Relaxed crystal structures

GeNb3Te3 (P63/m), relaxed in r2SCAN+rVV10:
{"group": "P6_3/m", "cell": {"a": 10.495, "c": 3.591}, "sites": [["Nb", "6h", 0.5019, 0.1286, 0.25], ["Ge", "2c", "1/3", "2/3", 0.25], ["Te", "6h", 0.3362, 0.2824, 0.25]]}

Ti3Te4 (P63/m), relaxed in r2SCAN+rVV10:
{"group": "P6_3/m", "cell": {"a": 10.523, "c": 3.869}, "sites": [["Ti", "6h", 0.4909, 0.1227, 0.25], ["Te", "2c", "1/3", "2/3", 0.25], ["Te", "6h", 0.3419, 0.2915, 0.25]]}

Ti3Te4 (P63/m), relaxed in PBEsol:
{"group": "P6_3/m", "cell": {"a": 10.451, "c": 3.749}, "sites": [["Ti", "6h", 0.4914, 0.1263, 0.25], ["Te", "2c", "1/3", "2/3", 0.25], ["Te", "6h", 0.3451, 0.2915, 0.25]]}

Hf3SbTe3 (P63/m), relaxed in PBEsol:
{"group": "P6_3/m", "cell": {"a": 10.887, "c": 3.903}, "sites": [["Hf", "6h", 0.4916, 0.1268, 0.25], ["Sb", "2c", "1/3", "2/3", 0.25], ["Te", "6h", 0.3443, 0.2893, 0.25]]}
